Relaxed surfaces of ZrMo2Ti3Fe12 (P-62m)

Miller indices refer to the conventional cell with roughly a = 8.4 Å, c = 7.9 Å. A slab's termination, or an adsorbate's site, needn't be the most stable one. Unless it was free, the lattice is the bulk crystal's, which may come from another functional.

A (10-10) slab (48 Fe, 8 Mo, 12 Ti and 4 Zr atoms, net moment 106.8 μB), relaxed in r2SCAN with the first 24 atoms held:
72
Lattice="7.9134 0 0 0 8.4178 0 0 0 28.364" pbc="T T F"
Fe 0 6.338 12.324
Fe 3.957 7.718 12.331
Fe 0 2.062 12.355
Fe 3.957 3.507 12.358
Fe 0 0.019 13.574
Ti 2.431 1.312 13.574
Ti 5.483 1.312 13.574
Zr 1.523 4.209 13.574
Zr 6.39 4.209 13.574
Fe 3.957 5.613 13.574
Fe 1.982 7.034 13.574
Fe 5.931 7.034 13.574
Fe 0 2.062 14.793
Fe 3.957 3.507 14.79
Fe 0 6.338 14.824
Fe 3.957 7.718 14.817
Mo 1.457 0 16.004
Mo 6.457 0 16.004
Fe 3.957 1.378 15.992
Fe 1.982 2.796 16.02
Fe 5.931 2.796 16.02
Fe 0 4.227 16.042
Ti 2.431 5.658 16.083
Ti 5.483 5.658 16.083
Fe 0 5.898 7.533
Fe 0 2.577 7.556
Fe 3.957 3.36 7.6
Fe 3.957 7.96 7.556
Fe 0 0.024 8.627
Fe 3.957 5.585 8.67
Fe 1.973 6.995 8.659
Fe 5.94 6.995 8.659
Ti 2.412 1.376 8.872
Ti 5.502 1.376 8.872
Mo 1.518 4.215 8.876
Mo 6.396 4.215 8.876
Fe 0 2.064 9.863
Fe 3.957 3.518 9.907
Fe 0 6.347 9.93
Fe 3.957 7.709 9.924
Fe 1.978 2.784 11.136
Fe 5.935 2.784 11.136
Fe 0 4.233 11.107
Ti 2.431 5.688 11.1
Ti 5.483 5.688 11.1
Mo 1.459 8.41 11.145
Mo 6.455 8.41 11.145
Fe 3.957 1.368 11.167
Fe 0 2.068 17.238
Fe 3.957 3.536 17.201
Fe 0 6.321 17.216
Fe 3.957 7.744 17.196
Ti 2.428 1.444 18.339
Ti 5.485 1.444 18.339
Mo 1.435 4.199 18.382
Mo 6.478 4.199 18.382
Fe 3.957 5.587 18.396
Fe 1.982 7.023 18.434
Fe 5.932 7.023 18.434
Fe 0 0.014 18.452
Fe 3.957 3.502 19.58
Fe 0 2.098 19.674
Fe 0 6.309 19.749
Fe 3.957 7.696 19.708
Ti 2.453 5.476 20.589
Ti 5.461 5.476 20.589
Fe 3.957 1.431 20.652
Fe 1.972 2.85 20.784
Fe 5.941 2.85 20.784
Zr 1.579 0.008 20.87
Zr 6.335 0.008 20.87
Fe 0 4.278 20.866

A (0001) slab (48 Fe, 8 Mo, 12 Ti and 4 Zr atoms, net moment 107.5 μB), relaxed in r2SCAN with the first 24 atoms held:
72
Lattice="8.4178 0 0 -4.2089 7.2901 0 0 0 29.3007" pbc="T T F"
Fe 5.593 0 11.913
Fe 1.412 2.447 11.913
Fe -2.796 4.844 11.913
Ti 2.897 0 12.361
Ti -1.449 2.509 12.361
Ti 2.76 4.781 12.361
Fe 7.014 0 13.887
Fe 0.702 1.216 13.887
Fe 4.908 1.243 13.887
Fe 2.831 2.418 13.887
Fe 4.887 3.629 13.887
Fe 0.678 3.661 13.887
Fe -1.378 4.872 13.887
Fe 0.699 6.047 13.887
Fe -3.507 6.074 13.887
Ti 2.897 0 15.413
Ti -1.449 2.509 15.413
Ti 2.76 4.781 15.413
Fe 5.593 0 15.862
Fe 1.412 2.447 15.862
Fe -2.796 4.844 15.862
Zr 0 0 16.321
Mo 4.209 2.43 16.387
Mo 0 4.86 16.387
Ti 3.028 0 7.684
Ti -1.514 2.622 7.684
Ti 2.695 4.668 7.684
Fe 5.579 0 7.849
Fe 1.419 2.459 7.849
Fe -2.789 4.831 7.849
Zr 0 0 8.344
Mo 4.209 2.43 8.635
Mo 0 4.86 8.635
Fe 2.129 1.219 9.908
Fe 6.298 1.235 9.908
Fe -0.009 2.453 9.908
Fe 4.2 4.837 9.908
Fe -2.079 6.071 9.908
Fe 2.089 6.055 9.908
Fe 4.202 0 9.952
Fe -2.101 3.639 9.952
Fe 2.108 3.651 9.952
Zr 0 0 11.431
Mo 4.209 2.43 11.403
Mo 0 4.86 11.403
Fe 2.146 1.217 17.844
Fe 6.291 1.25 17.844
Fe -0.019 2.467 17.844
Fe 4.19 4.823 17.844
Fe 2.082 6.04 17.844
Fe -2.063 6.073 17.844
Fe 4.19 0 17.851
Fe -2.095 3.628 17.851
Fe 2.114 3.662 17.851
Mo 4.209 2.43 19.264
Mo 0 4.86 19.264
Zr 0 0 19.361
Fe 5.604 0 19.833
Fe 1.407 2.437 19.833
Fe -2.802 4.854 19.833
Ti 2.883 0 20.321
Ti -1.442 2.497 20.321
Ti 2.767 4.793 20.321
Fe 4.911 1.242 21.727
Fe 2.829 2.416 21.727
Fe 4.886 3.632 21.727
Fe 0.677 3.658 21.727
Fe -1.38 4.874 21.727
Fe 0.702 6.048 21.727
Fe 7.019 0 21.783
Fe 0.699 1.211 21.783
Fe -3.51 6.079 21.783

A (10-11) slab (48 Fe, 8 Mo, 12 Ti and 4 Zr atoms, net moment 103.6 μB), relaxed in r2SCAN with the first 29 atoms held:
72
Lattice="8.4178 0 0 4.2089 10.7595 0 0 0 25.7118" pbc="T T F"
Fe 4.191 2.553 11.035
Ti 6.969 5.908 10.981
Fe 4.908 7.888 11.083
Fe 9.12 7.906 11.064
Ti 11.315 9.853 11.203
Fe 5.593 10.182 11.507
Zr 8.418 10.52 11.818
Fe 2.08 1.727 11.931
Fe 2.831 7.092 11.948
Fe 6.356 1.707 11.954
Mo 8.418 3.599 12.05
Fe 5.621 3.996 12.394
Ti 2.76 4.369 12.652
Fe 4.887 6.271 12.839
Fe 8.399 0.881 12.85
Fe 9.096 6.25 12.862
Ti 6.969 8.153 13.049
Fe 9.83 8.525 13.306
Fe 6.356 0.055 13.746
Mo 4.209 8.922 13.65
Fe 2.08 0.034 13.769
Fe 7.04 5.429 13.753
Zr 4.209 2.001 13.882
Fe 1.384 2.339 14.193
Ti 7.106 2.668 14.497
Fe 4.911 4.615 14.637
Fe 9.117 4.633 14.617
Ti 2.76 6.613 14.72
Fe 8.4 9.968 14.666
Fe 0.711 0.562 7.63
Ti 7.058 2.376 7.915
Fe 1.432 2.78 7.93
Fe 6.222 4.906 8.321
Fe 2.239 5.127 8.372
Zr 8.324 6.893 8.444
Fe 11.265 10.384 8.429
Mo 4.16 3.419 8.642
Fe 5.516 7.103 8.876
Fe 9.159 9.503 9.233
Fe 8.4 4.217 9.26
Ti 11.237 7.651 9.29
Fe 4.915 9.559 9.27
Ti 2.707 0.791 9.409
Fe 5.576 1.08 9.604
Mo 8.413 1.46 10.122
Fe 7.016 8.68 10.123
Fe 2.057 3.35 10.188
Fe 6.371 3.364 10.181
Mo 4.205 5.259 10.311
Fe 9.815 5.643 10.593
Fe 5.599 6.877 15.084
Mo 8.418 7.267 15.359
Fe 6.275 9.172 15.505
Fe 10.564 9.155 15.52
Mo 8.412 0.29 15.583
Fe 2.815 3.834 15.562
Fe 5.576 0.689 16.105
Ti 2.719 0.977 16.292
Fe 9.127 2.937 16.417
Fe 4.187 8.312 16.428
Fe 4.959 3.017 16.456
Ti 7.099 4.942 16.482
Fe 9.767 5.336 16.856
Mo 8.379 9.105 17.105
Fe 7.059 2.155 17.275
Zr 4.148 5.599 17.27
Fe 6.328 7.42 17.3
Fe 10.486 7.548 17.343
Fe 5.658 9.784 17.767
Ti 11.295 10.144 17.787
Fe 0.717 1.225 18.085
Fe 8.388 6.742 18.226
